Relaxed structures: P63/mmc WS2(0001) on C2/c Nb2O5(100)

6 cells of WS2(0001) on 2 of Nb2O5(100), with [1-100] along [001]; the film is strained by +2.5% and +1.1% in the plane and −0.4% along its normal. The learned potential PET-MAD placed the film on the substrate, for up to three pairs of terminations. DFT then relaxed up to 6 Å on each side of the interface, with the rest of the substrate held and the rest of the film rigid, and the same atoms of each slab alone.

The strained slab of P63/mmc WS2(0001) alone (48 S and 24 W atoms), relaxed in r2SCAN+rVV10:
72
Lattice="0 5.5447 0 -9.7361 0 0 0 0 34.56" pbc="T T F"
S -8.829 1.393 6.474
S -5.584 1.393 6.475
S -2.338 1.393 6.474
S -7.206 4.165 6.474
S -3.961 4.165 6.475
S -0.715 4.165 6.474
W -7.207 0.473 8.018
W -3.961 0.473 8.018
W -0.716 0.473 8.018
W -8.829 3.245 8.019
W -5.584 3.245 8.019
W -2.338 3.245 8.019
S -8.829 1.393 9.56
S -5.584 1.393 9.56
S -2.338 1.393 9.56
S -7.206 4.166 9.56
S -3.961 4.166 9.56
S -0.715 4.165 9.56
S -7.204 2.316 12.608
S -3.959 2.316 12.608
S -0.714 2.316 12.608
S -8.827 5.088 12.608
S -5.582 5.088 12.608
S -2.336 5.088 12.608
W -7.204 0.464 14.155
W -3.959 0.464 14.155
W -0.713 0.464 14.155
W -8.827 3.237 14.155
W -5.581 3.237 14.155
W -2.336 3.237 14.155
S -7.204 2.316 15.701
S -3.959 2.316 15.701
S -0.714 2.316 15.701
S -8.827 5.088 15.701
S -5.582 5.088 15.701
S -2.337 5.088 15.701
S -7.231 0.454 18.799
S -3.986 0.454 18.799
S -0.741 0.454 18.799
S -8.854 3.226 18.799
S -5.609 3.226 18.799
S -2.363 3.226 18.799
W -7.231 2.305 20.345
W -3.986 2.305 20.345
W -0.741 2.305 20.345
W -8.854 5.078 20.345
W -5.609 5.078 20.345
W -2.363 5.078 20.345
S -7.232 0.454 21.892
S -3.986 0.454 21.892
S -0.741 0.454 21.892
S -8.854 3.226 21.892
S -5.609 3.226 21.892
S -2.364 3.226 21.892
S -7.23 2.303 24.946
S -3.985 2.303 24.946
S -0.74 2.303 24.946
S -8.853 5.076 24.946
S -5.608 5.076 24.946
S -2.362 5.076 24.946
W -7.231 0.45 26.493
W -3.986 0.45 26.493
W -0.74 0.45 26.493
W -8.854 3.222 26.493
W -5.608 3.222 26.493
W -2.363 3.222 26.493
S -7.229 2.301 28.04
S -3.984 2.301 28.04
S -0.739 2.301 28.04
S -8.852 5.074 28.04
S -5.607 5.074 28.04
S -2.361 5.074 28.04
